Relaxed structures: R-3m KYS2(0001) on R-3m RbLuS2(0001)

2 cells of KYS2(0001) on 2 of RbLuS2(0001), with [11-20] along [11-20]; the film is strained by −1.9% and −1.9% in the plane and +1.4% along its normal. The learned potential PET-MAD placed the film on the substrate, for up to three pairs of terminations. DFT then relaxed up to 6 Å on each side of the interface, with the rest of the substrate held and the rest of the film rigid, and the same atoms of each slab alone.

The interface (6 K, 6 Lu, 6 Rb, 24 S and 6 Y atoms), relaxed in r2SCAN+rVV10:
48
Lattice="-1.9743 3.4196 0 -5.9229 -3.4196 0 0 0 57.6" pbc="T T F"
Rb -3.97 -0.012 6.659
S -5.932 -1.142 8.737
S -1.976 -1.139 8.728
Lu -3.973 -2.29 10.191
Lu -1.967 1.144 10.171
S -3.946 0.004 11.638
S -0.012 -0.004 11.639
Rb -5.923 -1.14 13.957
Rb -1.974 -1.14 13.957
S -3.949 -2.28 16.315
S -1.974 1.14 16.315
Lu -3.949 0 17.757
Lu 0 0 17.757
S -5.923 -1.14 19.199
S -1.974 -1.14 19.199
Rb -3.949 -2.28 21.557
Rb -1.974 1.14 21.557
S -3.941 0.003 23.918
S -1.98 3.414 23.902
Lu -5.923 -1.144 25.34
Lu -3.945 2.281 25.358
S -5.937 1.13 26.774
S -1.957 1.148 26.803
Rb -3.951 -0.003 29.056
K -1.978 3.415 29.06
S -5.945 -1.155 31.305
S -3.939 2.283 31.335
Y -5.931 1.132 32.825
Y -1.978 1.134 32.846
S -3.961 -0.009 34.345
S -1.973 3.418 34.356
K -5.929 -1.144 36.515
K -3.955 2.275 36.515
S -5.929 1.134 38.688
S -1.981 1.134 38.688
Y -3.954 -0.004 40.204
Y -1.98 3.415 40.204
S -5.928 -1.144 41.721
S -3.954 2.276 41.721
K -5.929 1.135 43.891
K -1.98 1.135 43.891
S -3.943 0.002 46.035
S -1.995 3.407 46.039
Y -5.915 -1.138 47.542
Y -3.971 2.263 47.575
S -3.953 -2.282 49.059
S -1.979 1.136 49.084
K -7.881 0.004 50.949

The strained slab of R-3m KYS2(0001) alone (6 K, 12 S and 6 Y atoms), relaxed in r2SCAN+rVV10:
24
Lattice="-1.9743 3.4196 0 -5.9229 -3.4196 0 0 0 34.56" pbc="T T F"
K -1.999 3.403 6.559
S -5.928 -1.144 8.387
S -3.959 2.272 8.407
Y -5.912 1.145 9.9
Y -1.999 1.124 9.927
S -7.894 0.001 11.426
S -3.966 -0.011 11.431
K -5.93 -1.144 13.593
K -1.982 -1.144 13.593
S -5.931 1.135 15.765
S -1.982 1.135 15.765
Y -3.955 -0.004 17.282
Y -0.007 -0.004 17.282
S -5.93 -1.144 18.799
S -1.981 -1.144 18.799
K -3.956 -2.284 20.969
K -1.982 1.136 20.969
S -3.944 0.003 23.113
S -0.022 -0.012 23.116
Y -5.916 -1.137 24.619
Y -3.972 2.264 24.653
S -3.954 -2.281 26.137
S -1.98 1.137 26.162
K -7.882 0.005 28.027
